Relaxed surfaces of HfWSi (Pnma)

Miller indices refer to the conventional cell with roughly a = 6.9 Å, b = 3.5 Å, c = 8.2 Å. A slab's termination, or an adsorbate's site, needn't be the most stable one. Unless it was free, the lattice is the bulk crystal's, which may come from another functional.

A (112) slab (12 Hf, 12 Si and 12 W atoms), relaxed in r2SCAN:
36
Lattice="7.742 0 0 3.1677 10.2744 0 0 0 21.317" pbc="T T F"
Si 4.334 1.976 7.396
Si 10.709 9.778 7.601
W 5.844 3.866 7.727
Hf 1.781 1.281 7.949
Hf 7.709 6.389 8.216
Si 4.993 6.141 8.335
W 2.723 7.386 8.307
W 5.141 8.608 8.35
Hf 7.983 9.618 8.327
Hf 3.071 4.304 8.525
Si 8.204 3.694 8.551
W 6.647 1.646 8.826
Si 2.794 0.019 10.019
W 4.235 2.079 10.004
Si 8.996 7.937 10.166
Hf 6.122 4.44 10.435
Hf 3.361 9.697 10.396
W 8.876 5.478 10.65
W 3.618 6.695 10.667
Hf 1.39 2.476 10.921
Hf 6.372 7.733 10.881
Si 3.498 4.236 11.151
Si 6.532 1.879 11.298
W 8.259 10.094 11.313
W 2.679 0.253 12.491
Hf 9.422 7.869 12.792
Si 4.29 8.479 12.766
Hf 4.511 2.555 12.99
W 7.352 3.565 12.967
W 2.028 4.787 13.01
Si 7.5 6.032 12.982
Hf 4.784 5.784 13.101
Hf 7.545 0.618 13.368
W 6.65 8.307 13.59
Si 1.785 2.395 13.716
Si 8.16 10.197 13.921

A (112) slab with O added as an adsorbate (12 Hf, 1 O, 12 Si and 12 W atoms), relaxed in r2SCAN with the first 19 atoms held:
37
Lattice="7.742 0 0 3.1677 10.2744 0 0 0 21.317" pbc="T T F"
Si 4.334 1.976 6.146
Si 10.709 9.778 6.351
W 5.844 3.866 6.477
Hf 1.781 1.281 6.699
Hf 7.709 6.389 6.966
Si 4.993 6.141 7.085
W 2.723 7.386 7.057
W 5.141 8.608 7.1
Hf 7.983 9.618 7.077
Si 8.204 3.694 7.301
Hf 3.071 4.304 7.275
W 6.647 1.646 7.576
Si 2.794 0.019 8.769
W 4.235 2.079 8.754
Si 8.996 7.937 8.916
Hf 3.361 9.697 9.146
Hf 6.122 4.44 9.185
W 8.876 5.478 9.4
W 3.618 6.695 9.417
Hf 6.371 7.727 9.597
Hf 1.394 2.474 9.671
Si 3.49 4.235 9.92
Si 6.534 1.879 10.044
W 8.264 10.093 10.055
W 2.71 0.242 11.235
Si 4.331 8.543 11.423
Si 7.398 5.983 11.575
Hf 4.502 2.528 11.73
W 7.35 3.521 11.738
Hf 9.495 7.751 11.652
W 1.987 4.722 11.789
Hf 4.635 5.893 11.961
Hf 7.531 0.586 12.098
W 6.661 8.257 12.312
Si 1.789 2.338 12.471
Si 8.167 10.151 12.665
O 2.779 6.244 12.829

A (112) slab with O added as an adsorbate (12 Hf, 1 O, 12 Si and 12 W atoms), relaxed in r2SCAN with the first 19 atoms held:
37
Lattice="7.742 0 0 3.1677 10.2744 0 0 0 21.317" pbc="T T F"
Si 4.334 1.976 6.146
Si 10.709 9.778 6.351
W 5.844 3.866 6.477
Hf 1.781 1.281 6.699
Hf 7.709 6.389 6.966
Si 4.993 6.141 7.085
W 2.723 7.386 7.057
W 5.141 8.608 7.1
Hf 7.983 9.618 7.077
Si 8.204 3.694 7.301
Hf 3.071 4.304 7.275
W 6.647 1.646 7.576
Si 2.794 0.019 8.769
W 4.235 2.079 8.754
Si 8.996 7.937 8.916
Hf 3.361 9.697 9.146
Hf 6.122 4.44 9.185
W 8.876 5.478 9.4
W 3.618 6.695 9.417
Hf 6.376 7.729 9.633
Hf 1.366 2.47 9.666
Si 3.477 4.234 9.856
Si 6.507 1.884 10.057
W 8.255 10.104 10.068
W 2.687 0.238 11.253
Hf 9.445 7.888 11.525
Si 4.305 8.465 11.525
W 7.401 3.573 11.695
Si 7.581 6.033 11.717
Hf 4.486 2.657 11.84
W 2.092 4.749 11.804
Hf 4.916 5.78 11.877
Hf 7.509 0.577 12.094
W 6.678 8.3 12.341
Si 1.694 2.296 12.436
Si 8.143 10.222 12.673
O 3.834 4.416 12.894
